Relaxed surfaces of Ti3NbN4 (Pm-3m)

Miller indices refer to the conventional cell with roughly a = 4.3 Å. A slab's termination, or an adsorbate's site, needn't be the most stable one. Unless it was free, the lattice is the bulk crystal's, which may come from another functional.

A (100) slab (8 N, 2 Nb and 6 Ti atoms), relaxed in RPBE with the first 8 atoms held:
16
Lattice="4.3236 0 0 0 4.3236 0 0 0 21.2654" pbc="T T F"
N 2.162 0 6.058
N 0 2.162 6.058
Nb 0 0 6.255
Ti 2.162 2.162 6.29
N 0 0 8.302
Ti 2.162 0 8.302
Ti 0 2.162 8.302
N 2.162 2.162 8.302
Ti 2.162 2.162 10.437
N 2.162 0 10.471
N 0 2.162 10.471
Nb 0 0 10.553
Ti 2.162 0 12.516
Ti 0 2.162 12.516
N 2.162 2.162 12.64
N 0 0 12.77

A (100) slab (8 N, 2 Nb and 6 Ti atoms), relaxed in RPBE with the first 8 atoms held:
16
Lattice="4.3236 0 0 0 4.3236 0 0 0 21.2654" pbc="T T F"
N 0 0 6.045
N 2.162 2.162 6.125
Ti 2.162 0 6.266
Ti 0 2.162 6.266
Nb 0 0 8.302
N 2.162 0 8.302
N 0 2.162 8.302
Ti 2.162 2.162 8.302
N 0 0 10.477
Ti 2.162 0 10.497
Ti 0 2.162 10.497
N 2.162 2.162 10.479
Nb 0 0 12.526
Ti 2.162 2.162 12.494
N 2.162 0 12.727
N 0 2.162 12.727

A (100) slab with H added as an adsorbate (1 H, 16 N, 4 Nb and 12 Ti atoms), relaxed in RPBE with the first 16 atoms held:
33
Lattice="4.3236 4.3236 0 -4.3236 4.3236 0 0 0 21.2654" pbc="T T F"
N 0 0 6.045
N 0 4.324 6.045
N -2.162 2.162 6.125
N 2.162 2.162 6.125
Ti 0 2.162 6.266
Ti -2.162 4.324 6.266
Ti 2.162 4.324 6.266
Ti 0 6.485 6.266
Nb 0 0 8.302
Ti -2.162 2.162 8.302
N 0 2.162 8.302
Ti 2.162 2.162 8.302
N -2.162 4.324 8.302
Nb 0 4.324 8.302
N 2.162 4.324 8.302
N 0 6.485 8.302
N 0 0 10.45
Ti -0.001 2.108 10.506
N -2.162 2.162 10.494
N 2.162 2.162 10.494
Ti -2.216 4.324 10.505
N 0 4.324 10.49
Ti 2.215 4.324 10.506
Ti -0.001 6.539 10.506
Ti -2.162 2.162 12.521
Ti 2.162 2.161 12.521
Nb 0.001 4.324 12.516
N 0 2.177 12.705
N -2.147 4.324 12.704
N 2.147 4.324 12.706
Nb 4.322 4.324 12.727
N 0 6.471 12.705
H 0 0 14.552

A (100) slab with H added as an adsorbate (1 H, 16 N, 4 Nb and 12 Ti atoms), relaxed in RPBE with the first 16 atoms held:
33
Lattice="4.3236 4.3236 0 -4.3236 4.3236 0 0 0 21.2654" pbc="T T F"
N 0 0 6.045
N 0 4.324 6.045
N -2.162 2.162 6.125
N 2.162 2.162 6.125
Ti 0 2.162 6.266
Ti -2.162 4.324 6.266
Ti 2.162 4.324 6.266
Ti 0 6.485 6.266
Nb 0 0 8.302
Ti -2.162 2.162 8.302
N 0 2.162 8.302
Ti 2.162 2.162 8.302
N -2.162 4.324 8.302
Nb 0 4.324 8.302
N 2.162 4.324 8.302
N 0 6.485 8.302
N 0 0 10.489
N -2.162 2.162 10.496
Ti 0.046 2.162 10.505
N 2.162 2.162 10.478
N 0 4.324 10.489
Ti 2.162 4.277 10.505
Ti -2.162 4.37 10.505
Ti -0.046 6.485 10.505
Nb 0 0 12.55
Ti -2.162 2.162 12.486
Nb 0 4.324 12.55
N -0.02 2.162 12.698
Ti 2.162 2.162 12.732
N -2.162 4.303 12.698
N 2.162 4.344 12.698
N 0.02 6.485 12.698
H 2.162 2.162 14.499

A (100) slab with N added as an adsorbate (17 N, 4 Nb and 12 Ti atoms), relaxed in RPBE with the first 16 atoms held:
33
Lattice="4.3236 4.3236 0 -4.3236 4.3236 0 0 0 21.2654" pbc="T T F"
N 0 0 6.045
N 0 4.324 6.045
N -2.162 2.162 6.125
N 2.162 2.162 6.125
Ti 0 2.162 6.266
Ti -2.162 4.324 6.266
Ti 2.162 4.324 6.266
Ti 0 6.485 6.266
Nb 0 0 8.302
Ti -2.162 2.162 8.302
N 0 2.162 8.302
Ti 2.162 2.162 8.302
N -2.162 4.324 8.302
Nb 0 4.324 8.302
N 2.162 4.324 8.302
N 0 6.485 8.302
Ti 0 2.075 10.438
Ti -2.249 4.324 10.438
Ti 2.249 4.324 10.438
Ti 0 6.572 10.438
N 0 0 10.484
N -2.162 2.162 10.478
N 2.162 2.162 10.478
N 0 4.324 10.514
Ti -2.162 2.162 12.484
Ti 2.162 2.162 12.484
Nb 0 4.324 12.486
N 0 2.191 12.635
N -2.133 4.324 12.635
N 2.133 4.324 12.635
N 0 6.456 12.635
Nb 0 0 13.24
N 0 0 14.943

A (100) slab with N added as an adsorbate (17 N, 4 Nb and 12 Ti atoms), relaxed in RPBE with the first 16 atoms held:
33
Lattice="4.3236 4.3236 0 -4.3236 4.3236 0 0 0 21.2654" pbc="T T F"
N 0 2.162 6.058
N -2.162 4.324 6.058
N 2.162 4.324 6.058
N 0 6.485 6.058
Nb 0 0 6.255
Ti -2.162 2.162 6.29
Ti 2.162 2.162 6.29
Nb 0 4.324 6.255
N 0 0 8.302
N -2.162 2.162 8.302
Ti 0 2.162 8.302
N 2.162 2.162 8.302
Ti -2.162 4.324 8.302
N 0 4.324 8.302
Ti 2.162 4.324 8.302
Ti 0 6.485 8.302
Ti -2.155 2.155 10.423
Ti 2.157 2.167 10.442
N -2.175 4.326 10.446
N -0.003 6.499 10.446
Nb 0 0 10.479
N 0.006 2.17 10.506
N 2.153 4.317 10.506
Nb -0.03 4.354 10.568
N -2.221 2.221 12.549
Ti -2.055 4.297 12.483
Ti 0.027 6.379 12.483
Ti -0.02 2.167 12.614
Ti 2.156 4.343 12.614
N -2.143 6.467 12.635
N -4.242 4.242 12.74
N 0.046 4.277 12.814
N -0.57 0.57 13.78

A (100) slab (16 N, 4 Nb and 12 Ti atoms), relaxed in RPBE with the first 16 atoms held:
32
Lattice="4.3236 4.3236 0 -4.3236 4.3236 0 0 0 21.2654" pbc="T T F"
N 0 0 6.045
N 0 4.324 6.045
N -2.162 2.162 6.125
N 2.162 2.162 6.125
Ti 0 2.162 6.266
Ti -2.162 4.324 6.266
Ti 2.162 4.324 6.266
Ti 0 6.485 6.266
Nb 0 0 8.302
Ti -2.162 2.162 8.302
N 0 2.162 8.302
Ti 2.162 2.162 8.302
N -2.162 4.324 8.302
Nb 0 4.324 8.302
N 2.162 4.324 8.302
N 0 6.485 8.302
N 0 0 10.477
N -2.162 2.162 10.48
Ti 0 2.162 10.496
N 2.162 2.162 10.48
Ti -2.162 4.324 10.496
N 0 4.324 10.478
Ti 2.162 4.324 10.496
Ti 0 6.485 10.496
Nb 0 0 12.531
Ti -2.162 2.162 12.495
Ti 2.162 2.162 12.495
Nb 0 4.324 12.531
N 0 2.162 12.736
N -2.162 4.324 12.736
N 2.162 4.324 12.736
N 0 6.485 12.736

A (100) slab (12 N, 3 Nb and 9 Ti atoms), relaxed in r2SCAN with the first 8 atoms held:
24
Lattice="4.2842 0 0 0 4.2842 0 0 0 25.4904" pbc="T T F"
N 0 0 11.674
Ti 2.142 0 11.674
Ti 0 2.142 11.674
N 2.142 2.142 11.674
Nb 0 0 13.816
N 2.142 0 13.816
N 0 2.142 13.816
Ti 2.142 2.142 13.816
N 0 0 7.272
N 2.142 2.142 7.389
Ti 2.142 0 7.511
Ti 0 2.142 7.511
Nb 0 0 9.496
N 2.142 0 9.528
N 0 2.142 9.528
Ti 2.142 2.142 9.564
N 0 0 15.966
Ti 2.142 0 15.961
Ti 0 2.142 15.961
N 2.142 2.142 15.953
Nb 0 0 17.981
Ti 2.142 2.142 17.955
N 2.142 0 18.186
N 0 2.142 18.186

A (100) slab with CO added as an adsorbate (1 C, 16 N, 4 Nb, 1 O and 12 Ti atoms), relaxed in RPBE with the first 16 atoms held:
34
Lattice="4.3236 4.3236 0 -4.3236 4.3236 0 0 0 21.2654" pbc="T T F"
N 0 0 6.045
N 0 4.324 6.045
N -2.162 2.162 6.125
N 2.162 2.162 6.125
Ti 0 2.162 6.266
Ti -2.162 4.324 6.266
Ti 2.162 4.324 6.266
Ti 0 6.485 6.266
Nb 0 0 8.302
Ti -2.162 2.162 8.302
N 0 2.162 8.302
Ti 2.162 2.162 8.302
N -2.162 4.324 8.302
Nb 0 4.324 8.302
N 2.162 4.324 8.302
N 0 6.485 8.302
N 0 0 10.462
Ti 0 2.104 10.489
N -2.162 2.162 10.487
N 2.162 2.162 10.487
Ti -2.22 4.324 10.489
N 0 4.323 10.486
Ti 2.22 4.324 10.489
Ti 0 6.543 10.488
Ti -2.162 2.162 12.495
Nb 0 4.323 12.503
Ti -2.161 6.485 12.495
Nb 0.001 0 12.711
N 0 2.2 12.683
N -2.124 4.324 12.683
N 2.123 4.324 12.683
N 0 6.447 12.683
C -4.319 4.322 14.855
O -4.314 4.321 16.019

A (100) slab with CO added as an adsorbate (1 C, 16 N, 4 Nb, 1 O and 12 Ti atoms), relaxed in RPBE with the first 16 atoms held:
34
Lattice="4.3236 4.3236 0 -4.3236 4.3236 0 0 0 21.2654" pbc="T T F"
N 0 2.162 6.058
N -2.162 4.324 6.058
N 2.162 4.324 6.058
N 0 6.485 6.058
Nb 0 0 6.255
Ti -2.162 2.162 6.29
Ti 2.162 2.162 6.29
Nb 0 4.324 6.255
N 0 0 8.302
N -2.162 2.162 8.302
Ti 0 2.162 8.302
N 2.162 2.162 8.302
Ti -2.162 4.324 8.302
N 0 4.324 8.302
Ti 2.162 4.324 8.302
Ti 0 6.485 8.302
N -2.16 4.323 10.449
Ti -2.161 2.211 10.456
N 0.001 2.161 10.479
Nb -4.273 4.322 10.544
Nb -0.046 4.322 10.543
N 2.164 4.323 10.486
Ti -2.161 6.434 10.456
N 0.001 6.484 10.48
Ti 0.001 2.161 12.519
Ti 2.164 4.322 12.507
Ti 0.002 6.484 12.519
N 2.164 2.188 12.631
Ti -2.16 4.322 12.642
N 2.164 6.456 12.631
N 0.045 4.322 12.727
N 4.282 4.322 12.728
C -2.154 4.317 14.795
O -2.148 4.313 15.951

A (100) slab (12 N, 3 Nb and 9 Ti atoms), relaxed in r2SCAN with the first 8 atoms held:
24
Lattice="4.2852 0 0 0 4.2852 0 0 0 25.4929" pbc="T T F"
N 0 0 11.675
Ti 2.143 0 11.675
Ti 0 2.143 11.675
N 2.143 2.143 11.675
Nb 0 0 13.818
N 2.143 0 13.818
N 0 2.143 13.818
Ti 2.143 2.143 13.818
N 0 0 7.274
N 2.143 2.143 7.39
Ti 2.143 0 7.513
Ti 0 2.143 7.513
Nb 0 0 9.498
N 2.143 0 9.529
N 0 2.143 9.529
Ti 2.143 2.143 9.565
N 0 0 15.967
Ti 2.143 0 15.962
Ti 0 2.143 15.962
N 2.143 2.143 15.954
Nb 0 0 17.982
Ti 2.143 2.143 17.956
N 2.143 0 18.187
N 0 2.143 18.187
